Relaxed surfaces of PtGe4 (Ccce)

Miller indices refer to the conventional cell with roughly a = 6.0 Å, b = 10.3 Å, c = 6.0 Å. A slab's termination, or an adsorbate's site, needn't be the most stable one. Unless it was free, the lattice is the bulk crystal's, which may come from another functional.

A (010) slab (16 Ge and 4 Pt atoms), relaxed in r2SCAN:
20
Lattice="5.8946 0 0 0 5.8546 0 0 0 24.5194" pbc="T T F"
Ge 1.716 3.164 8.321
Ge 4.179 5.617 8.321
Ge 4.172 3.165 8.439
Ge 1.722 5.617 8.439
Pt 0 1.464 8.526
Ge 4.973 0.556 10.898
Ge 0.922 2.372 10.898
Ge 3.85 3.501 10.953
Ge 2.044 5.281 10.953
Pt 2.947 1.464 12.26
Pt 0 4.391 12.259
Ge 0.903 0.574 13.566
Ge 4.992 2.353 13.566
Ge 2.026 3.483 13.621
Ge 3.869 5.299 13.621
Pt 2.947 4.391 15.994
Ge 1.225 0.237 16.08
Ge 4.67 2.69 16.08
Ge 4.663 0.237 16.198
Ge 1.232 2.69 16.198

A (010) slab with O added as an adsorbate (32 Ge, 1 O and 8 Pt atoms), relaxed in r2SCAN with the first 22 atoms held:
41
Lattice="5.8946 5.8546 0 -5.8946 5.8546 0 0 0 24.5194" pbc="T T F"
Ge 1.716 3.164 7.071
Ge -1.716 5.617 7.071
Ge 4.179 5.617 7.071
Ge 1.716 9.019 7.071
Ge -1.722 3.165 7.189
Ge -4.172 5.617 7.189
Ge 1.722 5.617 7.189
Ge -1.722 9.019 7.189
Pt 0 1.464 7.276
Pt 0 7.318 7.276
Ge 0.922 2.372 9.648
Ge -0.922 6.41 9.648
Ge 4.973 6.41 9.648
Ge 0.922 8.226 9.648
Ge -2.044 3.501 9.703
Ge -3.85 5.281 9.703
Ge 2.044 5.281 9.703
Ge -2.044 9.356 9.703
Pt 0 4.391 11.009
Pt -2.947 7.318 11.01
Pt 2.947 7.318 11.01
Pt 0 10.246 11.009
Ge -0.925 2.344 12.31
Ge -2.086 5.246 12.312
Ge 3.823 5.247 12.281
Ge -5.012 6.435 12.27
Ge 0.908 6.404 12.315
Ge -0.893 8.16 12.278
Ge 1.985 3.433 12.382
Ge 1.984 9.299 12.377
Pt -2.671 4.783 14.725
Pt 3.372 4.766 14.699
Ge -0.921 8.829 14.73
Ge -0.959 3.049 14.791
Ge -4.444 6.437 14.781
Ge 1.665 6.431 14.815
Ge 1.519 8.86 14.84
Ge 1.533 3.054 14.863
Ge 4.937 6.475 15.263
Ge -1.263 6.512 15.449
O 0.339 5.93 15.95

A (010) slab with O2H added as an adsorbate (32 Ge, 1 H, 2 O and 8 Pt atoms), relaxed in r2SCAN with the first 22 atoms held:
43
Lattice="5.8946 5.8546 0 -5.8946 5.8546 0 0 0 24.5194" pbc="T T F"
Ge 1.716 3.164 7.071
Ge -1.716 5.617 7.071
Ge 4.179 5.617 7.071
Ge 1.716 9.019 7.071
Ge -1.722 3.165 7.189
Ge -4.172 5.617 7.189
Ge 1.722 5.617 7.189
Ge -1.722 9.019 7.189
Pt 0 1.464 7.276
Pt 0 7.318 7.276
Ge 0.922 2.372 9.648
Ge -0.922 6.41 9.648
Ge 4.973 6.41 9.648
Ge 0.922 8.226 9.648
Ge -2.044 3.501 9.703
Ge -3.85 5.281 9.703
Ge 2.044 5.281 9.703
Ge -2.044 9.356 9.703
Pt 0 4.391 11.009
Pt -2.947 7.318 11.01
Pt 2.947 7.318 11.01
Pt 0 10.246 11.009
Ge -0.916 2.339 12.305
Ge -2.083 5.243 12.315
Ge 3.806 5.238 12.316
Ge -5.009 6.413 12.304
Ge 0.897 6.429 12.31
Ge -0.899 8.201 12.308
Ge 1.979 3.435 12.381
Ge 2.004 9.314 12.352
Pt -2.602 4.737 14.723
Pt 3.32 4.765 14.733
Ge -0.942 2.973 14.816
Ge 1.543 3.007 14.845
Ge -4.388 6.376 14.817
Ge 1.447 6.355 14.791
Ge -0.96 8.768 14.782
Ge 1.515 8.831 14.794
Ge 4.969 6.398 15.242
Ge -0.969 6.356 15.498
O -1.075 6.234 17.324
O -0.091 7.176 17.848
H -0.675 7.79 18.313

A (010) slab (32 Ge and 8 Pt atoms), relaxed in r2SCAN with the first 22 atoms held:
40
Lattice="5.8946 5.8546 0 -5.8946 5.8546 0 0 0 24.5194" pbc="T T F"
Ge 1.716 3.164 7.071
Ge -1.716 5.617 7.071
Ge 4.179 5.617 7.071
Ge 1.716 9.019 7.071
Ge -1.722 3.165 7.189
Ge -4.172 5.617 7.189
Ge 1.722 5.617 7.189
Ge -1.722 9.019 7.189
Pt 0 1.464 7.276
Pt 0 7.318 7.276
Ge 0.922 2.372 9.648
Ge -0.922 6.41 9.648
Ge 4.973 6.41 9.648
Ge 0.922 8.226 9.648
Ge -2.044 3.501 9.703
Ge -3.85 5.281 9.703
Ge 2.044 5.281 9.703
Ge -2.044 9.356 9.703
Pt 0 4.391 11.009
Pt -2.947 7.318 11.01
Pt 2.947 7.318 11.01
Pt 0 10.246 11.009
Ge -0.91 2.335 12.294
Ge -2.082 5.246 12.31
Ge 3.813 5.246 12.309
Ge -5.01 6.416 12.294
Ge 0.885 6.417 12.292
Ge -0.909 8.19 12.293
Ge 1.992 3.446 12.363
Ge 1.992 9.301 12.364
Pt -2.573 4.768 14.739
Pt 3.321 4.768 14.738
Ge -0.93 2.98 14.799
Ge 1.547 3.013 14.826
Ge -4.38 6.392 14.8
Ge 1.512 6.391 14.8
Ge -0.932 8.833 14.8
Ge 1.546 8.866 14.828
Ge -0.915 6.408 15.228
Ge 4.981 6.409 15.228

A (010) slab with OH added as an adsorbate (32 Ge, 1 H, 1 O and 8 Pt atoms), relaxed in r2SCAN with the first 22 atoms held:
42
Lattice="5.8946 5.8546 0 -5.8946 5.8546 0 0 0 24.5194" pbc="T T F"
Ge 1.716 3.164 7.071
Ge -1.716 5.617 7.071
Ge 4.179 5.617 7.071
Ge 1.716 9.019 7.071
Ge -1.722 3.165 7.189
Ge -4.172 5.617 7.189
Ge 1.722 5.617 7.189
Ge -1.722 9.019 7.189
Pt 0 1.464 7.276
Pt 0 7.318 7.276
Ge 0.922 2.372 9.648
Ge -0.922 6.41 9.648
Ge 4.973 6.41 9.648
Ge 0.922 8.226 9.648
Ge -2.044 3.501 9.703
Ge -3.85 5.281 9.703
Ge 2.044 5.281 9.703
Ge -2.044 9.356 9.703
Pt 0 4.391 11.009
Pt -2.947 7.318 11.01
Pt 2.947 7.318 11.01
Pt 0 10.246 11.009
Ge -0.892 2.354 12.309
Ge 2.084 3.538 12.324
Ge 3.891 5.323 12.348
Ge -4.992 6.436 12.309
Ge 0.916 6.443 12.304
Ge -0.886 8.223 12.303
Ge 2.09 9.399 12.313
Ge -1.978 5.347 12.382
Pt -3.319 4.015 14.727
Pt 2.596 4.034 14.735
Ge -1.445 2.425 14.788
Ge -1.54 5.773 14.843
Ge 0.945 5.807 14.813
Ge 4.38 5.798 14.785
Ge -4.928 5.873 14.784
Ge -1.507 8.257 14.816
Ge 0.927 8.239 15.246
Ge 0.96 2.422 15.549
O 0.972 2.455 17.344
H 1.641 3.067 17.668

A (010) slab with OH added as an adsorbate (32 Ge, 1 H, 1 O and 8 Pt atoms), relaxed in r2SCAN with the first 22 atoms held:
42
Lattice="5.8946 5.8546 0 -5.8946 5.8546 0 0 0 24.5194" pbc="T T F"
Ge 1.716 3.164 7.071
Ge -1.716 5.617 7.071
Ge 4.179 5.617 7.071
Ge 1.716 9.019 7.071
Ge -1.722 3.165 7.189
Ge -4.172 5.617 7.189
Ge 1.722 5.617 7.189
Ge -1.722 9.019 7.189
Pt 0 1.464 7.276
Pt 0 7.318 7.276
Ge 0.922 2.372 9.648
Ge -0.922 6.41 9.648
Ge 4.973 6.41 9.648
Ge 0.922 8.226 9.648
Ge -2.044 3.501 9.703
Ge -3.85 5.281 9.703
Ge 2.044 5.281 9.703
Ge -2.044 9.356 9.703
Pt 0 4.391 11.009
Pt -2.947 7.318 11.01
Pt 2.947 7.318 11.01
Pt 0 10.246 11.009
Ge -0.881 2.371 12.3
Ge 0.922 6.428 12.311
Ge -4.988 6.467 12.287
Ge -0.881 8.207 12.26
Ge 2.055 9.383 12.283
Ge 2.066 3.512 12.39
Ge -1.995 5.337 12.372
Ge 3.896 5.32 12.358
Ge -1.784 2.243 14.678
Pt -3.453 3.961 14.705
Ge -5.007 5.822 14.741
Ge -1.533 8.172 14.741
Pt 2.551 3.933 14.808
Ge -1.618 5.71 14.841
Ge 0.901 5.716 14.783
Ge 4.332 5.687 14.81
Ge 0.864 8.143 15.319
Ge 1.418 2.138 15.874
O -0.476 2.704 16.046
H -0.531 3.662 16.205

A (010) slab with N added as an adsorbate (16 Ge, 1 N and 4 Pt atoms), relaxed in RPBE with the first 15 atoms held:
21
Lattice="0 6.008 0 -6.0374 0 0 0 0 24.6333" pbc="T T F"
Ge -4.278 3.249 7.084
Ge -1.759 5.763 7.084
Ge -1.753 3.24 7.163
Ge -4.284 5.772 7.163
Pt 0 1.502 7.289
Ge -0.948 0.56 9.705
Ge -5.089 2.444 9.705
Ge -2.089 3.584 9.752
Ge -3.948 5.428 9.752
Pt -3.019 1.502 11.067
Pt 0 4.506 11.066
Ge -5.108 0.58 12.381
Ge -0.929 2.424 12.381
Ge -3.967 3.564 12.429
Ge -2.071 5.448 12.429
Pt -2.756 4.919 14.803
Ge -1.068 3.104 14.883
Ge -4.578 3.176 14.973
Ge -4.451 0.647 15.223
Ge -1.29 0.66 15.673
N -5.776 5.961 16.271

A (010) slab with H added as an adsorbate (32 Ge, 1 H and 8 Pt atoms), relaxed in r2SCAN with the first 22 atoms held:
41
Lattice="5.8946 5.8546 0 -5.8946 5.8546 0 0 0 24.5194" pbc="T T F"
Ge 1.716 3.164 7.071
Ge -1.716 5.617 7.071
Ge 4.179 5.617 7.071
Ge 1.716 9.019 7.071
Ge -1.722 3.165 7.189
Ge -4.172 5.617 7.189
Ge 1.722 5.617 7.189
Ge -1.722 9.019 7.189
Pt 0 1.464 7.276
Pt 0 7.318 7.276
Ge 0.922 2.372 9.648
Ge -0.922 6.41 9.648
Ge 4.973 6.41 9.648
Ge 0.922 8.226 9.648
Ge -2.044 3.501 9.703
Ge -3.85 5.281 9.703
Ge 2.044 5.281 9.703
Ge -2.044 9.356 9.703
Pt 0 4.391 11.009
Pt -2.947 7.318 11.01
Pt 2.947 7.318 11.01
Pt 0 10.246 11.009
Ge -0.9 2.349 12.303
Ge 2.089 3.544 12.323
Ge 3.892 5.324 12.342
Ge -4.999 6.43 12.301
Ge 0.914 6.442 12.304
Ge -0.888 8.222 12.303
Ge 2.085 9.394 12.308
Ge -1.979 5.347 12.382
Pt -3.301 4.036 14.713
Pt 2.598 4.039 14.74
Ge -1.419 2.438 14.782
Ge -1.528 5.789 14.847
Ge 0.956 5.821 14.813
Ge 4.384 5.805 14.779
Ge -4.918 5.9 14.777
Ge -1.494 8.272 14.816
Ge 0.944 8.257 15.227
Ge 0.955 2.416 15.569
H 0.975 2.441 17.116

A (010) slab with H added as an adsorbate (32 Ge, 1 H and 8 Pt atoms), relaxed in r2SCAN with the first 22 atoms held:
41
Lattice="5.8946 5.8546 0 -5.8946 5.8546 0 0 0 24.5194" pbc="T T F"
Ge 1.716 3.164 7.071
Ge -1.716 5.617 7.071
Ge 4.179 5.617 7.071
Ge 1.716 9.019 7.071
Ge -1.722 3.165 7.189
Ge -4.172 5.617 7.189
Ge 1.722 5.617 7.189
Ge -1.722 9.019 7.189
Pt 0 1.464 7.276
Pt 0 7.318 7.276
Ge 0.922 2.372 9.648
Ge -0.922 6.41 9.648
Ge 4.973 6.41 9.648
Ge 0.922 8.226 9.648
Ge -2.044 3.501 9.703
Ge -3.85 5.281 9.703
Ge 2.044 5.281 9.703
Ge -2.044 9.356 9.703
Pt 0 4.391 11.009
Pt -2.947 7.318 11.01
Pt 2.947 7.318 11.01
Pt 0 10.246 11.009
Ge -0.906 2.331 12.272
Ge 2.034 3.49 12.314
Ge -2.079 5.248 12.293
Ge -5.011 6.421 12.271
Ge 0.908 6.406 12.339
Ge -0.921 8.213 12.338
Ge 1.976 9.286 12.382
Ge 3.887 5.317 12.467
Ge -1.007 2.894 14.738
Ge 1.453 2.914 14.701
Pt -2.634 4.704 14.693
Ge -4.464 6.31 14.738
Ge 1.485 8.801 14.834
Ge 1.446 6.314 14.875
Ge -1.005 8.761 14.874
Ge 4.873 6.298 15.019
Pt 3.173 4.614 15.183
Ge -0.993 6.326 15.26
H 2.864 4.299 16.677
